Relaxed point defects in Cd2Zn2TeSe3 (C2)

Each is one defect in a periodic cell, named by the atoms that it adds and removes. Nearby atoms may have rearranged, and its site needn't be the most stable one. Unless it was free, the lattice is the bulk crystal's, which may come from another functional.

One interstitial Zn atom (Cd24Se36Te12Zn25, charge +2), relaxed in r2SCAN+rVV10:
97
Lattice="1.2387 9.0015 10.7535 -1.2387 9.0015 -10.7535 -13.1939 6.001 0.0094" pbc="T T T"
Se -5.312 10.601 -9.259
Se -11.867 13.614 -9.268
Zn -13.85 15.045 -8.765
Se -2.483 7.459 -8.057
Zn -4.564 12.137 -7.496
Zn -11.028 15.129 -7.431
Se -6.447 13.573 -6.882
Se -13.068 16.541 -6.905
Cd -8.419 11.995 -6.079
Cd -1.927 8.979 -5.868
Te -3.934 10.759 -5.369
Te -10.485 13.709 -5.347
Cd -5.97 8.996 -4.652
Cd -12.529 11.963 -4.652
Cd -5.955 14.988 -4.685
Cd -12.542 18.064 -4.557
Se -7.953 10.581 -3.884
Se -1.374 13.594 -3.894
Se -7.934 16.573 -3.89
Se -1.312 7.522 -3.809
Zn -3.247 6.121 -3.25
Zn -9.826 9.129 -3.286
Zn -3.246 12.141 -3.257
Zn -9.805 15.136 -3.261
Se -5.237 7.403 -2.692
Se -11.839 10.378 -2.657
Se -5.252 13.408 -2.699
Se -11.84 16.376 -2.696
Zn -0.721 3.201 -2.28
Zn -7.236 6.115 -2.145
Zn -0.654 9.14 -2.073
Zn -7.248 12.128 -2.117
Zn -0.643 15.13 -2.122
Zn -7.239 18.126 -2.129
Se -2.56 4.556 -1.478
Se -9.077 7.616 -1.505
Se -2.546 10.579 -1.508
Se -9.13 13.578 -1.501
Se -2.56 16.546 -1.532
Se -9.166 19.547 -1.549
Cd -11.027 6.01 -0.864
Cd -4.577 2.996 -0.72
Cd -4.528 8.991 -0.708
Cd -11.12 12.018 -0.713
Cd -4.563 14.981 -0.713
Cd -11.127 17.954 -0.699
Te -6.609 4.756 -0.003
Te -13.173 7.705 -0.013
Te -6.555 10.759 -0.007
Te -13.173 13.736 0.017
Te -6.591 16.746 -0.011
Te -13.178 19.719 -0.015
Cd -2.219 17.993 0.612
Cd -8.515 20.87 0.615
Cd -2.039 6.009 0.699
Cd -8.595 9.021 0.706
Cd -2.043 11.975 0.695
Cd -8.626 14.982 0.696
Se -4.03 7.572 1.483
Se -10.593 10.594 1.474
Se -4.009 13.593 1.479
Se -10.614 16.561 1.494
Zn -5.897 6.123 2.114
Zn -12.499 9.242 2.085
Zn -5.904 12.137 2.113
Zn -12.506 15.131 2.119
Zn -5.95 18.12 2.099
Zn -12.475 20.974 2.131
Se -1.328 4.412 2.68
Se -7.879 7.436 2.684
Se -1.325 10.391 2.672
Se -7.907 13.411 2.684
Se -7.942 19.414 2.701
Zn -3.328 9.117 3.256
Zn -9.917 12.154 3.255
Zn -3.406 15.112 3.275
Zn -9.918 18.094 3.261
Se -5.198 10.586 3.869
Se -11.812 13.572 3.875
Se -5.217 16.607 3.882
Se -11.799 19.528 3.93
Cd -0.612 6.012 4.656
Cd -7.163 9.002 4.683
Cd -0.634 11.959 4.655
Cd -7.189 14.989 4.665
Te -9.26 10.715 5.335
Te -2.67 7.731 5.362
Te -2.63 13.767 5.36
Te -9.241 16.73 5.375
Cd -4.694 12.01 6.05
Cd -11.297 14.992 6.048
Se -0.118 10.54 6.847
Se -6.697 13.566 6.854
Zn -8.584 12.12 7.438
Zn -2.03 9.12 7.467
Se -4.01 10.417 8.044
Se -10.598 13.384 8.025

One Cd vacancy (Cd23Se36Te12Zn24, charge -2), relaxed in r2SCAN+rVV10:
95
Lattice="1.2387 9.0015 10.7535 -1.2387 9.0015 -10.7535 -13.1939 6.001 0.0094" pbc="T T T"
Se -5.246 10.577 -9.225
Se -11.907 13.583 -9.229
Se -2.54 7.567 -7.835
Zn -11.274 15.219 -7.461
Zn -4.519 12.044 -7.332
Se -6.446 13.547 -6.862
Se -13.247 16.451 -6.877
Cd -8.467 11.999 -6.063
Te -3.581 10.535 -5.474
Te -10.537 13.73 -5.398
Cd -12.646 17.884 -4.792
Cd -5.793 9.095 -4.722
Cd -5.975 14.984 -4.677
Cd -12.703 12.103 -4.634
Se -1.472 7.7 -4.025
Se -7.911 10.553 -3.894
Se -1.358 13.552 -3.877
Se -7.962 16.581 -3.886
Zn -3.29 12.041 -3.411
Zn -3.168 6.186 -3.271
Zn -9.833 9.143 -3.265
Zn -9.88 15.132 -3.296
Se -5.251 7.415 -2.716
Se -11.853 10.431 -2.718
Se -5.244 13.384 -2.711
Se -11.881 16.408 -2.702
Zn -0.705 9.051 -2.2
Zn -0.65 3.135 -2.091
Zn -7.246 6.153 -2.116
Zn -7.261 12.125 -2.126
Zn -0.683 15.108 -2.109
Zn -7.261 18.132 -2.11
Se -2.552 4.582 -1.492
Se -9.161 7.577 -1.487
Se -2.552 10.578 -1.523
Se -9.152 13.584 -1.506
Se -2.54 16.594 -1.46
Se -9.157 19.576 -1.485
Cd -4.513 2.979 -0.663
Cd -11.166 5.998 -0.668
Cd -4.524 8.989 -0.728
Cd -11.151 11.996 -0.71
Cd -4.524 14.974 -0.723
Cd -11.18 17.998 -0.722
Te -0.02 1.747 0.021
Te -6.595 4.726 -0.004
Te -0.003 7.753 -0.013
Te -6.587 10.742 0.002
Te -0.002 13.767 0.035
Te -6.58 16.736 0.004
Cd -2.033 5.981 0.717
Cd -8.645 8.992 0.718
Cd -2.059 11.991 0.667
Cd -8.653 15.002 0.697
Cd -8.685 21.016 0.721
Cd -2 17.921 0.83
Se -4.039 7.577 1.497
Se -10.631 10.587 1.496
Se -4.028 13.588 1.499
Se -10.639 16.595 1.497
Zn -5.919 6.105 2.121
Zn -5.916 12.143 2.115
Zn -12.529 15.138 2.118
Zn -5.898 18.144 2.126
Zn -12.475 9.085 2.191
Zn -12.66 21.226 2.185
Se -1.325 4.391 2.693
Se -7.935 7.389 2.695
Se -1.341 10.427 2.691
Se -7.931 13.42 2.698
Se -7.932 19.413 2.688
Zn -3.239 15.2 3.212
Zn -3.34 9.132 3.277
Zn -9.933 12.128 3.281
Zn -9.963 18.167 3.281
Se -5.235 10.583 3.895
Se -11.83 13.583 3.893
Se -5.196 16.59 3.889
Se -11.836 19.618 3.901
Cd -0.612 5.958 4.682
Cd -7.242 8.999 4.666
Cd -0.633 12.04 4.676
Cd -7.185 15.023 4.675
Te -2.668 7.729 5.384
Te -9.323 10.708 5.392
Te -2.697 13.768 5.379
Te -9.274 16.741 5.376
Cd -4.708 12.015 6.087
Cd -11.336 15.001 6.096
Se -0.13 10.59 6.869
Se -6.727 13.577 6.874
Zn -2.005 9.119 7.503
Zn -8.622 12.121 7.486
Se -4.013 10.415 8.074
Se -10.625 13.408 8.081
